Relaxed structures from a DFT study of TaHCp adsorbed on N-terminated ε-TaN(10-11)

They can include metastable forms and reference structures, such as a clean host or a free molecule. Learned potentials proposed many of the starting structures, and made any amorphous part.

A slab (C5H6N48Ta49), relaxed in rev-vdW-DF2 with the first 56 atoms held:
108
Lattice="10.7408 0 0 0 10.4199 0 0 0 25" pbc="T T F"
N 3.712 1.023 6
N 9.083 3.628 6
N 3.712 6.233 6
N 9.083 8.838 6
Ta 5.541 0 6.553
Ta 0.17 2.605 6.553
Ta 5.541 5.21 6.553
Ta 0.17 7.815 6.553
Ta 2.224 0 6.961
N 7.594 0.559 6.961
Ta 7.594 2.605 6.961
N 2.224 3.164 6.961
Ta 2.224 5.21 6.961
N 7.594 5.769 6.961
Ta 7.594 7.815 6.961
N 2.224 8.374 6.961
Ta 9.648 0 7.369
Ta 4.277 2.605 7.369
Ta 9.648 5.21 7.369
Ta 4.277 7.815 7.369
N 0.735 1.023 7.922
N 6.106 3.628 7.922
N 0.735 6.233 7.922
N 6.106 8.838 7.922
N 5.292 1.023 8.447
N 10.662 3.628 8.447
N 5.292 6.233 8.447
N 10.662 8.838 8.447
Ta 7.12 0 9
Ta 1.75 2.605 9
Ta 7.12 5.21 9
Ta 1.75 7.815 9
Ta 3.803 0 9.408
N 9.174 0.559 9.408
Ta 9.174 2.605 9.408
N 3.803 3.164 9.408
Ta 3.803 5.21 9.408
N 9.174 5.769 9.408
Ta 9.174 7.815 9.408
N 3.803 8.374 9.408
Ta 0.486 0 9.816
Ta 5.857 2.605 9.816
Ta 0.486 5.21 9.816
Ta 5.857 7.815 9.816
N 2.315 1.023 10.369
N 7.685 3.628 10.369
N 2.315 6.233 10.369
N 7.685 8.838 10.369
N 6.872 1.023 10.894
N 1.501 3.628 10.894
N 6.872 6.233 10.894
N 1.501 8.838 10.894
Ta 8.7 0 11.447
Ta 3.33 2.605 11.447
Ta 8.7 5.21 11.447
Ta 3.33 7.815 11.447
N 0.013 0.55 11.848
N 5.388 3.169 11.828
Ta 0.016 2.592 11.851
Ta 5.388 5.205 11.856
N 0.011 5.752 11.862
Ta 0.027 7.79 11.851
N 5.388 8.375 11.858
Ta 5.394 10.415 11.86
Ta 7.439 2.585 12.262
Ta 2.065 5.213 12.271
Ta 7.445 7.818 12.274
Ta 2.063 10.41 12.267
N 3.885 1.019 12.784
N 9.264 3.622 12.801
N 3.902 6.237 12.807
N 9.289 8.828 12.789
N 8.438 0.982 13.347
N 3.026 3.612 13.344
N 8.404 6.201 13.35
N 3.059 8.829 13.348
Ta 4.902 2.634 13.858
Ta 10.353 5.205 13.94
Ta 4.986 7.853 13.941
Ta 10.365 10.41 13.92
N 6.953 3.147 14.249
Ta 6.893 0.017 14.305
N 1.635 0.562 14.338
Ta 1.476 2.581 14.266
Ta 6.86 5.2 14.305
N 1.637 5.797 14.323
Ta 1.512 7.81 14.271
N 7.028 8.428 14.337
Ta 3.734 0.08 14.599
Ta 3.742 5.252 14.606
Ta 9.108 7.843 14.597
Ta 9.059 2.585 14.665
N 0.008 3.561 15.156
N 5.385 6.232 15.156
N 0.013 8.779 15.165
N 5.386 1.085 15.279
Ta 6.466 2.604 16.223
H 8.312 2.804 16.395
H 3.845 3.323 17.758
C 4.868 3.037 17.989
H 4.748 0.804 18.085
H 5.943 5.011 18.089
C 5.338 1.711 18.181
C 5.974 3.928 18.173
C 6.73 1.764 18.472
C 7.112 3.143 18.493
H 7.379 0.917 18.672
H 8.113 3.522 18.681

A slab (C5H6N48Ta49), relaxed in rev-vdW-DF2 with the first 56 atoms held:
108
Lattice="10.7408 0 0 0 10.4199 0 0 0 25" pbc="T T F"
N 3.712 1.023 6
N 9.083 3.628 6
N 3.712 6.233 6
N 9.083 8.838 6
Ta 5.541 0 6.553
Ta 0.17 2.605 6.553
Ta 5.541 5.21 6.553
Ta 0.17 7.815 6.553
Ta 2.224 0 6.961
N 7.594 0.559 6.961
Ta 7.594 2.605 6.961
N 2.224 3.164 6.961
Ta 2.224 5.21 6.961
N 7.594 5.769 6.961
Ta 7.594 7.815 6.961
N 2.224 8.374 6.961
Ta 9.648 0 7.369
Ta 4.277 2.605 7.369
Ta 9.648 5.21 7.369
Ta 4.277 7.815 7.369
N 0.735 1.023 7.922
N 6.106 3.628 7.922
N 0.735 6.233 7.922
N 6.106 8.838 7.922
N 5.292 1.023 8.447
N 10.662 3.628 8.447
N 5.292 6.233 8.447
N 10.662 8.838 8.447
Ta 7.12 0 9
Ta 1.75 2.605 9
Ta 7.12 5.21 9
Ta 1.75 7.815 9
Ta 3.803 0 9.408
N 9.174 0.559 9.408
Ta 9.174 2.605 9.408
N 3.803 3.164 9.408
Ta 3.803 5.21 9.408
N 9.174 5.769 9.408
Ta 9.174 7.815 9.408
N 3.803 8.374 9.408
Ta 0.486 0 9.816
Ta 5.857 2.605 9.816
Ta 0.486 5.21 9.816
Ta 5.857 7.815 9.816
N 2.315 1.023 10.369
N 7.685 3.628 10.369
N 2.315 6.233 10.369
N 7.685 8.838 10.369
N 6.872 1.023 10.894
N 1.501 3.628 10.894
N 6.872 6.233 10.894
N 1.501 8.838 10.894
Ta 8.7 0 11.447
Ta 3.33 2.605 11.447
Ta 8.7 5.21 11.447
Ta 3.33 7.815 11.447
N 0.017 0.564 11.828
N 5.383 8.365 11.848
Ta 0.017 2.6 11.856
N 5.381 3.147 11.862
Ta 5.398 5.186 11.851
N 0.018 5.771 11.858
Ta 0.023 7.81 11.86
Ta 5.386 10.408 11.851
Ta 7.436 2.609 12.271
Ta 2.075 5.213 12.274
Ta 7.433 7.806 12.267
Ta 2.069 10.399 12.261
N 3.894 1.017 12.801
N 9.272 3.632 12.807
N 3.919 6.223 12.789
N 9.255 8.834 12.784
N 8.396 1.007 13.344
N 3.034 3.596 13.35
N 8.43 6.225 13.348
N 3.068 8.796 13.348
Ta 10.272 0.029 13.857
Ta 4.983 2.6 13.94
Ta 10.357 5.248 13.941
Ta 4.995 7.806 13.92
N 1.583 0.543 14.247
Ta 1.49 2.595 14.306
N 7.008 3.193 14.323
Ta 6.883 5.205 14.271
N 1.658 5.824 14.337
Ta 1.522 7.833 14.306
N 7.005 8.378 14.338
Ta 6.847 10.397 14.266
Ta 9.113 2.647 14.606
Ta 3.737 5.238 14.597
Ta 9.104 7.896 14.6
Ta 3.688 10.401 14.666
N 5.378 0.956 15.156
N 0.015 3.628 15.156
N 5.384 6.174 15.165
N 0.015 8.902 15.281
Ta 1.091 0.007 16.222
H 2.939 0.199 16.396
H 9.224 0.814 17.74
C 10.237 0.499 17.975
H 0.63 2.44 18.074
H 10.047 8.691 18.082
C 0.629 1.356 18.162
C 10.665 9.58 18.177
C 1.739 0.538 18.494
C 1.315 9.591 18.477
H 2.749 0.886 18.688
H 1.936 8.725 18.686

A slab (C5H6N48Ta49), relaxed in rev-vdW-DF2 with the first 56 atoms held:
108
Lattice="10.7408 0 0 0 10.4199 0 0 0 25" pbc="T T F"
N 3.712 1.023 6
N 9.083 3.628 6
N 3.712 6.233 6
N 9.083 8.838 6
Ta 5.541 0 6.553
Ta 0.17 2.605 6.553
Ta 5.541 5.21 6.553
Ta 0.17 7.815 6.553
Ta 2.224 0 6.961
N 7.594 0.559 6.961
Ta 7.594 2.605 6.961
N 2.224 3.164 6.961
Ta 2.224 5.21 6.961
N 7.594 5.769 6.961
Ta 7.594 7.815 6.961
N 2.224 8.374 6.961
Ta 9.648 0 7.369
Ta 4.277 2.605 7.369
Ta 9.648 5.21 7.369
Ta 4.277 7.815 7.369
N 0.735 1.023 7.922
N 6.106 3.628 7.922
N 0.735 6.233 7.922
N 6.106 8.838 7.922
N 5.292 1.023 8.447
N 10.662 3.628 8.447
N 5.292 6.233 8.447
N 10.662 8.838 8.447
Ta 7.12 0 9
Ta 1.75 2.605 9
Ta 7.12 5.21 9
Ta 1.75 7.815 9
Ta 3.803 0 9.408
N 9.174 0.559 9.408
Ta 9.174 2.605 9.408
N 3.803 3.164 9.408
Ta 3.803 5.21 9.408
N 9.174 5.769 9.408
Ta 9.174 7.815 9.408
N 3.803 8.374 9.408
Ta 0.486 0 9.816
Ta 5.857 2.605 9.816
Ta 0.486 5.21 9.816
Ta 5.857 7.815 9.816
N 2.315 1.023 10.369
N 7.685 3.628 10.369
N 2.315 6.233 10.369
N 7.685 8.838 10.369
N 6.872 1.023 10.894
N 1.501 3.628 10.894
N 6.872 6.233 10.894
N 1.501 8.838 10.894
Ta 8.7 0 11.447
Ta 3.33 2.605 11.447
Ta 8.7 5.21 11.447
Ta 3.33 7.815 11.447
N 5.389 8.385 11.831
Ta 5.383 0.001 11.851
N 0.01 0.544 11.864
Ta 0.026 2.58 11.851
N 5.386 3.167 11.855
Ta 5.394 5.207 11.861
N 0.016 5.76 11.852
Ta 0.015 7.804 11.855
Ta 7.448 7.801 12.249
Ta 2.061 0.002 12.272
Ta 7.441 2.601 12.274
Ta 2.07 5.203 12.271
N 3.898 1.028 12.808
N 9.285 3.611 12.791
N 3.896 6.239 12.789
N 9.264 8.836 12.796
N 8.451 6.185 13.329
N 3.024 8.826 13.342
N 8.39 0.979 13.354
N 3.062 3.621 13.354
Ta 4.992 2.638 13.937
Ta 10.377 5.188 13.921
Ta 4.907 7.872 13.861
Ta 10.341 10.404 13.945
N 6.964 8.357 14.203
N 1.626 0.586 14.323
Ta 1.51 2.596 14.27
N 7.029 3.218 14.334
Ta 6.9 5.232 14.29
N 1.653 5.782 14.338
Ta 1.478 7.796 14.279
Ta 6.873 10.405 14.384
Ta 3.727 0.048 14.606
Ta 9.103 2.621 14.595
Ta 3.762 5.296 14.595
Ta 9.061 7.764 14.656
N 5.351 1.04 15.169
N 0.01 3.566 15.162
N 10.735 8.761 15.169
N 5.408 6.326 15.265
Ta 6.687 7.764 16.198
H 6.839 9.658 16.184
H 7.984 5.355 17.677
H 9.353 7.683 17.832
C 7.556 6.325 17.914
C 8.28 7.562 17.967
H 5.398 5.857 18.279
C 6.202 6.588 18.261
C 7.357 8.575 18.36
C 6.071 7.979 18.52
H 7.589 9.628 18.486
H 5.157 8.496 18.799

A slab (C5H6N48Ta49), relaxed in rev-vdW-DF2 with the first 56 atoms held:
108
Lattice="10.7408 0 0 0 10.4199 0 0 0 25" pbc="T T F"
N 3.712 1.023 6
N 9.083 3.628 6
N 3.712 6.233 6
N 9.083 8.838 6
Ta 5.541 0 6.553
Ta 0.17 2.605 6.553
Ta 5.541 5.21 6.553
Ta 0.17 7.815 6.553
Ta 2.224 0 6.961
N 7.594 0.559 6.961
Ta 7.594 2.605 6.961
N 2.224 3.164 6.961
Ta 2.224 5.21 6.961
N 7.594 5.769 6.961
Ta 7.594 7.815 6.961
N 2.224 8.374 6.961
Ta 9.648 0 7.369
Ta 4.277 2.605 7.369
Ta 9.648 5.21 7.369
Ta 4.277 7.815 7.369
N 0.735 1.023 7.922
N 6.106 3.628 7.922
N 0.735 6.233 7.922
N 6.106 8.838 7.922
N 5.292 1.023 8.447
N 10.662 3.628 8.447
N 5.292 6.233 8.447
N 10.662 8.838 8.447
Ta 7.12 0 9
Ta 1.75 2.605 9
Ta 7.12 5.21 9
Ta 1.75 7.815 9
Ta 3.803 0 9.408
N 9.174 0.559 9.408
Ta 9.174 2.605 9.408
N 3.803 3.164 9.408
Ta 3.803 5.21 9.408
N 9.174 5.769 9.408
Ta 9.174 7.815 9.408
N 3.803 8.374 9.408
Ta 0.486 0 9.816
Ta 5.857 2.605 9.816
Ta 0.486 5.21 9.816
Ta 5.857 7.815 9.816
N 2.315 1.023 10.369
N 7.685 3.628 10.369
N 2.315 6.233 10.369
N 7.685 8.838 10.369
N 6.872 1.023 10.894
N 1.501 3.628 10.894
N 6.872 6.233 10.894
N 1.501 8.838 10.894
Ta 8.7 0 11.447
Ta 3.33 2.605 11.447
Ta 8.7 5.21 11.447
Ta 3.33 7.815 11.447
N 0.013 0.55 11.848
N 5.388 3.169 11.827
Ta 0.015 2.593 11.851
Ta 5.388 5.205 11.856
N 0.011 5.752 11.862
Ta 0.027 7.79 11.851
N 5.388 8.376 11.858
Ta 5.394 10.415 11.86
Ta 7.44 2.584 12.261
Ta 2.065 5.213 12.272
Ta 7.445 7.818 12.274
Ta 2.063 10.41 12.267
N 3.884 1.019 12.783
N 9.264 3.622 12.802
N 3.902 6.237 12.807
N 9.289 8.828 12.789
N 8.438 0.981 13.348
N 3.026 3.612 13.344
N 8.405 6.201 13.35
N 3.06 8.829 13.348
Ta 4.902 2.633 13.857
Ta 10.353 5.205 13.94
Ta 4.986 7.853 13.941
Ta 10.365 10.411 13.92
N 6.953 3.147 14.247
Ta 6.892 0.018 14.307
N 1.635 0.563 14.339
Ta 1.476 2.582 14.266
Ta 6.862 5.2 14.305
N 1.638 5.797 14.323
Ta 1.513 7.809 14.271
N 7.028 8.429 14.337
Ta 3.734 0.081 14.6
Ta 3.744 5.251 14.606
Ta 9.108 7.843 14.597
Ta 9.057 2.586 14.666
N 0.007 3.561 15.157
N 5.386 6.232 15.156
N 0.014 8.779 15.165
N 5.385 1.088 15.281
Ta 6.457 2.615 16.222
H 8.306 2.8 16.397
H 3.926 3.657 17.738
H 4.481 1.038 18.037
C 4.9 3.235 17.968
C 5.187 1.856 18.149
H 6.221 5.05 18.116
C 6.111 3.97 18.181
C 6.569 1.721 18.465
C 7.129 3.036 18.51
H 7.096 0.792 18.668
H 8.167 3.276 18.723
